Relaxed crystal structures

V5Cr (Cmmm), relaxed in r2SCAN+rVV10:
{"group": "Cmmm", "cell": {"a": 4.137, "b": 12.691, "c": 2.947}, "sites": [["V", "2a", 0, 0, 0], ["V", "4i", 0, 0.3384, 0], ["V", "4j", 0, 0.1694, 0.5], ["Cr", "2c", 0.5, 0, 0.5]]}

Mn3Pd7 (C2/m), relaxed in r2SCAN+rVV10:
{"group": "C2/m", "cell": {"a": 13.984, "b": 3.92, "c": 5.475, "beta": 102.61}, "sites": [["Mn", "2a", 0, 0, 0], ["Mn", "4i", 0.1956, 0, 0.6112], ["Pd", "2c", 0, 0, 0.5], ["Pd", "4i", 0.2027, 0, 0.114], ["Pd", "4i", 0.395, 0, 0.6853], ["Pd", "4i", 0.4023, 0, 0.1884]]}

Mn3Pd7 (Cmmm), relaxed in r2SCAN+rVV10:
{"group": "Cmmm", "cell": {"a": 3.9, "b": 19.64, "c": 3.82}, "sites": [["Mn", "2a", 0, 0, 0], ["Mn", "4i", 0, 0.197, 0], ["Pd", "2c", 0.5, 0, 0.5], ["Pd", "4i", 0, 0.3999, 0], ["Pd", "4j", 0, 0.1007, 0.5], ["Pd", "4j", 0, 0.2981, 0.5]]}

Nb8Fe (Fmmm), relaxed in r2SCAN+rVV10:
{"group": "Fmmm", "cell": {"a": 4.595, "b": 9.791, "c": 13.694}, "sites": [["Nb", "8h", 0, 0.3382, 0], ["Nb", "8i", 0, 0, 0.3362], ["Nb", "16m", 0, 0.1637, 0.1636], ["Fe", "4a", 0, 0, 0]]}

Nb8Fe (R-3), relaxed in r2SCAN+rVV10:
{"group": "R-3", "cell": {"a": 7.962, "c": 8.427}, "sites": [["Fe", "3a", 0, 0, 0], ["Nb", "6c", 0, 0, 0.3284], ["Nb", "18f", 0.3294, -0.0008, 0.111]]}

ErUPt6 (P4/mmm), relaxed in r2SCAN+rVV10:
{"group": "P4/mmm", "cell": {"a": 4.092, "c": 8.163}, "sites": [["Er", "1a", 0, 0, 0], ["U", "1b", 0, 0, 0.5], ["Pt", "1c", 0.5, 0.5, 0], ["Pt", "1d", 0.5, 0.5, 0.5], ["Pt", "4i", 0, 0.5, 0.2503]]}

Nb8Mo (Fmmm), relaxed in r2SCAN+rVV10:
{"group": "Fmmm", "cell": {"a": 4.639, "b": 9.835, "c": 13.876}, "sites": [["Nb", "8h", 0, 0.3377, 0], ["Nb", "8i", 0, 0, 0.3326], ["Nb", "16m", 0, 0.1651, 0.164], ["Mo", "4a", 0, 0, 0]]}

Nb8Ru (Fmmm), relaxed in r2SCAN+rVV10:
{"group": "Fmmm", "cell": {"a": 4.623, "b": 9.799, "c": 13.717}, "sites": [["Nb", "8h", 0, 0.3379, 0], ["Nb", "8i", 0, 0, 0.3347], ["Nb", "16m", 0, 0.1644, 0.164], ["Ru", "4a", 0, 0, 0]]}
